Relaxed structures: Cmcm VB(010) on P63/mmc Ru(10-10)

4 cells of VB(010) on 3 of Ru(10-10), with [101] along [0001]; the film is strained by +1.1% and −4.6% in the plane and +0.8% along its normal. The learned potential PET-MAD placed the film on the substrate, for up to three pairs of terminations. DFT then relaxed up to 6 Å on each side of the interface, with the rest of the substrate held and the rest of the film rigid, and the same atoms of each slab alone.

The interface (24 B, 30 Ru and 24 V atoms), relaxed in r2SCAN+rVV10:
78
Lattice="0 4.2669 0 -8.0975 0 0 0 0 35.84" pbc="T T F"
Ru -8.097 3.196 6.841
Ru -5.397 3.196 6.841
Ru -2.698 3.196 6.841
Ru -6.746 1.063 7.502
Ru -4.047 1.063 7.502
Ru -1.348 1.063 7.502
Ru -6.749 3.199 9.026
Ru -4.05 3.199 9.026
Ru -1.35 3.199 9.026
Ru -5.399 1.065 9.796
Ru -2.699 1.065 9.796
Ru 0 1.065 9.796
Ru -5.399 3.2 11.38
Ru -2.7 3.2 11.38
Ru -0.001 3.2 11.38
Ru -4.064 1.065 12.14
Ru -1.335 1.066 12.141
Ru -6.748 1.065 12.174
Ru -4.078 3.199 13.682
Ru -1.32 3.197 13.683
Ru -6.749 3.198 13.8
Ru -2.699 1.065 14.336
Ru -5.399 1.067 14.526
Ru 0 1.062 14.531
Ru -2.698 3.198 15.931
Ru -8.084 3.201 16.087
Ru -5.41 3.193 16.08
Ru -3.955 1.054 16.695
Ru -1.443 1.073 16.7
Ru -6.741 1.063 16.972
V -2.683 3.191 18.519
V -6.731 3.191 18.591
V -0.631 1.046 18.733
V -4.734 1.068 18.735
B -6.731 1.057 19.368
B -2.682 1.057 19.384
B -4.704 3.194 19.419
B -0.661 3.187 19.418
B -3.675 2.141 20.344
B -1.69 4.24 20.344
B -7.727 2.14 20.363
B -5.736 4.24 20.364
V -5.712 2.124 21.074
V -1.671 2.118 21.062
V -7.75 4.256 21.073
V -3.693 4.262 21.062
V -7.743 2.121 22.712
V -3.695 2.124 22.712
V -5.719 4.259 22.712
V -1.669 4.256 22.712
B -5.719 2.123 23.41
B -1.67 2.123 23.41
B -7.743 4.257 23.41
B -3.694 4.257 23.41
B -4.706 1.057 24.406
B -0.658 1.057 24.406
B -6.731 3.19 24.406
B -2.682 3.19 24.406
V -6.731 1.057 25.098
V -2.682 1.057 25.098
V -4.706 3.19 25.098
V -0.658 3.19 25.098
V -4.705 1.056 26.721
V -0.656 1.056 26.721
V -6.729 3.189 26.721
V -2.68 3.189 26.721
B -6.73 1.056 27.437
B -2.681 1.056 27.437
B -4.705 3.189 27.437
B -0.656 3.189 27.437
B -7.742 2.121 28.425
B -3.693 2.121 28.425
B -5.717 4.255 28.425
B -1.668 4.255 28.425
V -5.717 2.123 29.04
V -1.669 2.123 29.04
V -7.742 4.257 29.04
V -3.693 4.257 29.04

The strained slab of Cmcm VB(010) alone (24 B and 24 V atoms), relaxed in r2SCAN+rVV10:
48
Lattice="0 4.2669 0 -8.0975 0 0 0 0 24" pbc="T T F"
V -4.702 1.051 6.82
V -0.654 1.051 6.82
V -6.727 3.184 6.82
V -2.678 3.184 6.82
B -6.727 1.051 7.464
B -2.678 1.051 7.464
B -4.702 3.184 7.464
B -0.654 3.184 7.464
B -7.739 2.118 8.445
B -3.69 2.118 8.445
B -5.715 4.251 8.445
B -1.666 4.251 8.445
V -5.715 2.118 9.159
V -1.666 2.118 9.159
V -7.739 4.251 9.159
V -3.69 4.251 9.159
V -7.739 2.118 10.809
V -3.69 2.118 10.809
V -5.715 4.251 10.809
V -1.666 4.251 10.809
B -5.715 2.118 11.503
B -1.666 2.118 11.503
B -7.739 4.251 11.503
B -3.691 4.251 11.503
B -4.702 1.051 12.499
B -0.654 1.051 12.499
B -6.727 3.185 12.499
B -2.678 3.185 12.499
V -6.727 1.051 13.191
V -2.678 1.051 13.191
V -4.702 3.185 13.191
V -0.654 3.185 13.191
V -4.701 1.05 14.814
V -0.652 1.05 14.814
V -6.725 3.184 14.814
V -2.677 3.184 14.814
B -6.726 1.05 15.53
B -2.677 1.05 15.53
B -4.701 3.184 15.53
B -0.653 3.184 15.53
B -7.738 2.115 16.519
B -3.689 2.115 16.519
B -5.713 4.249 16.519
B -1.665 4.249 16.519
V -5.713 2.118 17.133
V -1.665 2.118 17.133
V -7.738 4.251 17.133
V -3.689 4.251 17.133

The interface (24 B, 30 Ru and 24 V atoms), relaxed in r2SCAN+rVV10:
78
Lattice="0 4.2669 0 -8.0975 0 0 0 0 35.84" pbc="T T F"
Ru -8.097 3.196 6.867
Ru -5.397 3.196 6.867
Ru -2.698 3.196 6.867
Ru -6.746 1.063 7.529
Ru -4.047 1.063 7.529
Ru -1.348 1.063 7.529
Ru -6.749 3.199 9.052
Ru -4.05 3.199 9.052
Ru -1.35 3.199 9.052
Ru -5.399 1.065 9.822
Ru -2.699 1.065 9.822
Ru 0 1.065 9.822
Ru -5.399 3.2 11.406
Ru -2.7 3.2 11.406
Ru -0.001 3.2 11.406
Ru -6.748 1.066 12.158
Ru -4.037 1.068 12.159
Ru -1.362 1.064 12.159
Ru -6.749 3.199 13.737
Ru -4.036 3.204 13.76
Ru -1.364 3.195 13.76
Ru -5.394 1.068 14.432
Ru -0.006 1.064 14.431
Ru -2.7 1.066 14.556
Ru -8.089 3.207 16.033
Ru -5.409 3.192 16.034
Ru -2.7 3.199 16.296
Ru -6.749 1.066 16.657
Ru -4.142 1.056 16.762
Ru -1.258 1.076 16.761
B -7.817 2.17 18.112
B -5.685 4.229 18.113
B -3.696 2.262 18.305
B -1.708 4.137 18.304
V -5.74 2.145 18.796
V -7.762 4.254 18.796
V -3.714 0.013 18.937
V -1.691 2.118 18.936
V -1.694 0.002 20.529
V -7.771 2.132 20.466
V -3.711 2.13 20.529
V -5.73 4.266 20.466
B -7.758 0.004 21.169
B -3.72 0.002 21.214
B -5.744 2.128 21.169
B -1.684 2.13 21.214
B -4.735 1.065 22.202
B -0.669 1.067 22.201
B -6.751 3.199 22.178
B -2.702 3.199 22.218
V -6.751 1.066 22.898
V -2.702 1.066 22.912
V -4.736 3.199 22.898
V -0.669 3.2 22.898
V -4.727 1.066 24.524
V -0.678 1.066 24.524
V -6.751 3.2 24.524
V -2.702 3.2 24.524
B -6.751 1.066 25.221
B -2.702 1.066 25.221
B -4.726 3.199 25.221
B -0.678 3.199 25.221
B -7.762 2.132 26.237
B -3.713 2.132 26.237
B -5.738 4.265 26.237
B -1.689 4.265 26.237
V -5.738 2.131 26.89
V -1.689 2.131 26.89
V -7.762 4.264 26.89
V -3.713 4.264 26.89
V -5.736 0 28.63
V -1.687 0 28.63
V -7.761 2.133 28.63
V -3.712 2.133 28.63
B -5.735 2.132 29.016
B -1.687 2.132 29.016
B -7.76 4.265 29.016
B -3.711 4.265 29.016

The strained slab of Cmcm VB(010) alone (24 B and 24 V atoms), relaxed in r2SCAN+rVV10:
48
Lattice="0 4.2669 0 -8.0975 0 0 0 0 24" pbc="T T F"
B -7.763 2.133 6.614
B -3.715 2.133 6.614
B -5.739 4.266 6.614
B -1.69 4.266 6.614
V -7.764 0 7.088
V -3.715 0 7.088
V -5.739 2.133 7.088
V -1.691 2.133 7.088
V -7.764 2.133 8.821
V -3.715 2.133 8.821
V -5.74 4.266 8.821
V -1.691 4.266 8.821
B -5.74 2.133 9.461
B -1.691 2.133 9.461
B -7.764 4.266 9.461
B -3.715 4.266 9.461
B -4.728 1.066 10.493
B -0.679 1.066 10.493
B -6.752 3.2 10.493
B -2.703 3.2 10.493
V -6.752 1.066 11.189
V -2.703 1.066 11.189
V -4.728 3.2 11.189
V -0.679 3.2 11.189
V -4.728 1.067 12.813
V -0.679 1.067 12.813
V -6.752 3.2 12.813
V -2.704 3.2 12.813
B -6.752 1.066 13.51
B -2.703 1.066 13.51
B -4.728 3.2 13.51
B -0.679 3.2 13.51
B -7.763 2.132 14.526
B -3.715 2.132 14.526
B -5.739 4.266 14.526
B -1.69 4.266 14.526
V -5.739 2.131 15.179
V -1.69 2.131 15.179
V -7.763 4.265 15.179
V -3.715 4.265 15.179
V -5.737 0 16.919
V -1.689 0 16.919
V -7.762 2.134 16.919
V -3.713 2.134 16.919
B -5.737 2.132 17.305
B -1.688 2.132 17.305
B -7.761 4.266 17.305
B -3.712 4.266 17.305
